Relaxed crystal structures

Fe2Ir3B (P63/mmc), relaxed in r2SCAN:
{"group": "P6_3/mmc", "cell": {"a": 2.729, "c": 23.156}, "sites": [["Ir", "2a", 0, 0, 0], ["Fe", "4f", "1/3", "2/3", 0.0908], ["Ir", "4e", 0, 0, 0.1855], ["B", "2c", "1/3", "2/3", 0.25]]}

Re3Fe2B (P63/mmc), relaxed in r2SCAN:
{"group": "P6_3/mmc", "cell": {"a": 2.782, "c": 22.519}, "sites": [["Re", "2a", 0, 0, 0], ["Fe", "4f", "1/3", "2/3", 0.0932], ["Re", "4e", 0, 0, 0.1844], ["B", "2c", "1/3", "2/3", 0.25]]}

MnFeB (C2/c), relaxed in r2SCAN:
{"group": "C2/c", "cell": {"a": 7.419, "b": 4.193, "c": 8.137, "beta": 117}, "sites": [["Mn", "8f", 0.0792, 0.1379, 0.4115], ["Fe", "8f", 0.1633, 0.3707, 0.7404], ["B", "8f", 0.1376, 0.3555, 0.9998]]}

Mn2Fe3NiB3 (Fmmm), relaxed in r2SCAN:
{"group": "Fmmm", "cell": {"a": 7.29, "b": 21.538, "c": 4.211}, "sites": [["Fe", "8g", 0.1647, 0, 0], ["Fe", "16o", 0.1655, 0.334, 0], ["Mn", "8h", 0, 0.1123, 0], ["Mn", "8h", 0, 0.2228, 0], ["Ni", "8h", 0, 0.4443, 0], ["B", "16k", 0.25, 0.0828, 0.25], ["B", "8f", 0.25, 0.25, 0.25]]}

Mn3Fe5B4 (Cmmm), relaxed in r2SCAN:
{"group": "Cmmm", "cell": {"a": 7.282, "b": 4.259, "c": 14.439}, "sites": [["Fe", "4g", 0.1687, 0, 0], ["Fe", "8o", 0.3342, 0, 0.2501], ["Fe", "4h", 0.1661, 0, 0.5], ["Fe", "4l", 0, 0.5, 0.0827], ["Mn", "4k", 0, 0, 0.1663], ["Mn", "4k", 0, 0, 0.3333], ["Mn", "4l", 0, 0.5, 0.4178], ["B", "8m", 0.25, 0.25, 0.1256], ["B", "8m", 0.25, 0.25, 0.3764]]}

MnFeB (Fddd), relaxed in r2SCAN:
{"group": "Fddd", "origin": 1, "cell": {"a": 14.584, "b": 7.38, "c": 4.235}, "sites": [["Fe", "16e", 0.0823, 0, 0], ["Mn", "16f", 0, 0.3338, 0], ["B", "16e", 0.3755, 0, 0]]}
